Relaxed structures: ScSeCl

In ScSeCl, every Sc atom was replaced by Al, Ga, Y or In. Each began in the structure of ScSeCl, and the atoms and the lattice relaxed within its symmetry.

AlSeCl (Pmmn), relaxed in HSE06+D3 (VASP):
{"group": "Pmmn", "origin": 2, "cell": {"a": 3.469, "b": 5.142, "c": 7.403}, "sites": [["Al", "2a", 0.25, 0.25, 0.8647], ["Cl", "2b", 0.25, 0.75, 0.351], ["Se", "2b", 0.25, 0.75, 0.8962]]}

AlSeCl (Pmmn), relaxed in rev-vdW-DF2 (VASP):
{"group": "Pmmn", "origin": 2, "cell": {"a": 3.499, "b": 5.187, "c": 7.172}, "sites": [["Al", "2a", 0.25, 0.25, 0.8599], ["Cl", "2b", 0.25, 0.75, 0.3652], ["Se", "2b", 0.25, 0.75, 0.8902]]}

AlSeCl (Pmmn), relaxed in r2SCAN+D3(BJ) (VASP):
{"group": "Pmmn", "origin": 2, "cell": {"a": 3.475, "b": 5.138, "c": 7.18}, "sites": [["Al", "2a", 0.25, 0.25, 0.8606], ["Cl", "2b", 0.25, 0.75, 0.3617], ["Se", "2b", 0.25, 0.75, 0.8917]]}

GaSeCl (Pmmn), unstable to distortion according to a learned potential, relaxed in HSE06+D3 (VASP):
{"group": "Pmmn", "origin": 2, "cell": {"a": 3.531, "b": 5.308, "c": 7.269}, "sites": [["Cl", "2b", 0.25, 0.75, 0.3593], ["Ga", "2a", 0.25, 0.25, 0.8696], ["Se", "2b", 0.25, 0.75, 0.8898]]}

GaSeCl (Pmmn), unstable to distortion according to a learned potential, relaxed in rev-vdW-DF2 (VASP):
{"group": "Pmmn", "origin": 2, "cell": {"a": 3.57, "b": 5.348, "c": 7.125}, "sites": [["Cl", "2b", 0.25, 0.75, 0.3704], ["Ga", "2a", 0.25, 0.25, 0.867], ["Se", "2b", 0.25, 0.75, 0.8839]]}

GaSeCl (Pmmn), unstable to distortion according to a learned potential, relaxed in r2SCAN+D3(BJ) (VASP):
{"group": "Pmmn", "origin": 2, "cell": {"a": 3.536, "b": 5.292, "c": 7.136}, "sites": [["Cl", "2b", 0.25, 0.75, 0.3664], ["Ga", "2a", 0.25, 0.25, 0.8675], ["Se", "2b", 0.25, 0.75, 0.886]]}

InSeCl (Pmmn), relaxed in HSE06+D3 (VASP) (doubtful: two programs disagree under rev-vdW-DF2):
{"group": "Pmmn", "origin": 2, "cell": {"a": 3.789, "b": 5.579, "c": 7.509}, "sites": [["Cl", "2b", 0.25, 0.75, 0.3713], ["In", "2a", 0.25, 0.25, 0.8616], ["Se", "2b", 0.25, 0.75, 0.8864]]}

InSeCl (Pmmn), relaxed in rev-vdW-DF2 (VASP) (doubtful: two programs disagree under rev-vdW-DF2):
{"group": "Pmmn", "origin": 2, "cell": {"a": 3.818, "b": 5.625, "c": 7.354}, "sites": [["Cl", "2b", 0.25, 0.75, 0.3839], ["In", "2a", 0.25, 0.25, 0.8581], ["Se", "2b", 0.25, 0.75, 0.8803]]}

InSeCl (Pmmn), relaxed in r2SCAN+D3(BJ) (VASP) (doubtful: two programs disagree under rev-vdW-DF2):
{"group": "Pmmn", "origin": 2, "cell": {"a": 3.791, "b": 5.564, "c": 7.362}, "sites": [["Cl", "2b", 0.25, 0.75, 0.3803], ["In", "2a", 0.25, 0.25, 0.8583], ["Se", "2b", 0.25, 0.75, 0.8823]]}

InSeCl (Pmmn), held on the lattice of ScSeCl, relaxed in HSE06+D3 (VASP):
{"group": "Pmmn", "origin": 2, "cell": {"a": 3.749, "b": 5.354, "c": 7.583}, "sites": [["Cl", "2b", 0.25, 0.75, 0.3791], ["In", "2a", 0.25, 0.25, 0.8513], ["Se", "2b", 0.25, 0.75, 0.892]]}

InSeCl (Pmmn), held on the lattice of ScSeCl, relaxed in rev-vdW-DF2 (VASP):
{"group": "Pmmn", "origin": 2, "cell": {"a": 3.734, "b": 5.356, "c": 7.382}, "sites": [["Cl", "2b", 0.25, 0.75, 0.3979], ["In", "2a", 0.25, 0.25, 0.8437], ["Se", "2b", 0.25, 0.75, 0.8863]]}

InSeCl (Pmmn), held on the lattice of ScSeCl, relaxed in r2SCAN+D3(BJ) (VASP):
{"group": "Pmmn", "origin": 2, "cell": {"a": 3.743, "b": 5.348, "c": 7.374}, "sites": [["Cl", "2b", 0.25, 0.75, 0.3908], ["In", "2a", 0.25, 0.25, 0.8473], ["Se", "2b", 0.25, 0.75, 0.8867]]}
